Relaxed crystal structures

HfTiO4 (Pmma), relaxed in r2SCAN+U:
{"group": "Pmma", "cell": {"a": 3.898, "b": 3.884, "c": 10.1}, "sites": [["Ti", "2e", 0.25, 0, 0.1136], ["Hf", "2f", 0.25, 0.5, 0.3649], ["O", "2e", 0.25, 0, 0.9212], ["O", "2e", 0.25, 0, 0.3103], ["O", "2f", 0.25, 0.5, 0.1523], ["O", "2f", 0.25, 0.5, 0.5787]]}

TiSnO4 (Pmma), relaxed in r2SCAN+U:
{"group": "Pmma", "cell": {"a": 3.905, "b": 3.846, "c": 10.054}, "sites": [["Ti", "2e", 0.25, 0, 0.1141], ["Sn", "2f", 0.25, 0.5, 0.3691], ["O", "2e", 0.25, 0, 0.922], ["O", "2e", 0.25, 0, 0.3141], ["O", "2f", 0.25, 0.5, 0.1572], ["O", "2f", 0.25, 0.5, 0.5787]]}

Ti2SnO6 (I41/amd), relaxed in r2SCAN+U:
{"group": "I4_1/amd", "origin": 1, "cell": {"a": 3.834, "c": 29.987}, "sites": [["Sn", "4a", 0, 0, 0], ["Ti", "8e", 0, 0, 0.3359], ["O", "8e", 0, 0, 0.4011], ["O", "8e", 0, 0, 0.2688], ["O", "8e", 0, 0, 0.0711]]}

Ti2Ta2O9 (Cmmm), relaxed in r2SCAN+U:
{"group": "Cmmm", "cell": {"a": 3.856, "b": 22.597, "c": 3.798}, "sites": [["Ti", "4j", 0, 0.1989, 0.5], ["Ta", "4i", 0, 0.0844, 0], ["O", "4j", 0, 0.2844, 0.5], ["O", "4j", 0, 0.1077, 0.5], ["O", "4i", 0, 0.18, 0], ["O", "4i", 0, 0.4143, 0], ["O", "2a", 0, 0, 0]]}

TiGeO4 (Pmma), relaxed in r2SCAN+U:
{"group": "Pmma", "cell": {"a": 3.739, "b": 3.705, "c": 9.5}, "sites": [["Ti", "2e", 0.25, 0, 0.1298], ["Ge", "2f", 0.25, 0.5, 0.3826], ["O", "2e", 0.25, 0, 0.9188], ["O", "2e", 0.25, 0, 0.3402], ["O", "2f", 0.25, 0.5, 0.1839], ["O", "2f", 0.25, 0.5, 0.5792]]}

Ti2SnO6 (Imma), relaxed in r2SCAN+U:
{"group": "Imma", "cell": {"a": 3.823, "b": 3.865, "c": 29.732}, "sites": [["Sn", "4e", 0, 0.25, 0.0449], ["Ti", "4e", 0, 0.25, 0.3683], ["Ti", "4e", 0, 0.25, 0.71], ["O", "4e", 0, 0.25, 0.3027], ["O", "4e", 0, 0.25, 0.4361], ["O", "4e", 0, 0.25, 0.1168], ["O", "4e", 0, 0.25, 0.9735], ["O", "4e", 0, 0.25, 0.6444], ["O", "4e", 0, 0.25, 0.7768]]}

Ti3SnO8 (Pmma), relaxed in r2SCAN+U:
{"group": "Pmma", "cell": {"a": 3.845, "b": 3.812, "c": 19.674}, "sites": [["Ti", "2e", 0.25, 0, 0.0597], ["Ti", "2f", 0.25, 0.5, 0.1809], ["Ti", "2f", 0.25, 0.5, 0.7], ["Sn", "2e", 0.25, 0, 0.5683], ["O", "2e", 0.25, 0, 0.9598], ["O", "2f", 0.25, 0.5, 0.5975], ["O", "2e", 0.25, 0, 0.6772], ["O", "2e", 0.25, 0, 0.4601], ["O", "2e", 0.25, 0, 0.1606], ["O", "2f", 0.25, 0.5, 0.0799], ["O", "2f", 0.25, 0.5, 0.2804], ["O", "2f", 0.25, 0.5, 0.7995]]}

Ti3SnO8 (Cmmm), relaxed in r2SCAN+U:
{"group": "Cmmm", "cell": {"a": 6.559, "b": 6.558, "c": 6.06}, "sites": [["Sn", "2a", 0, 0, 0], ["Ti", "2d", 0, 0, 0.5], ["Ti", "4l", 0, 0.5, 0.2547], ["O", "4g", 0.3121, 0, 0], ["O", "4h", 0.3054, 0, 0.5], ["O", "8n", 0, 0.1995, 0.2611]]}
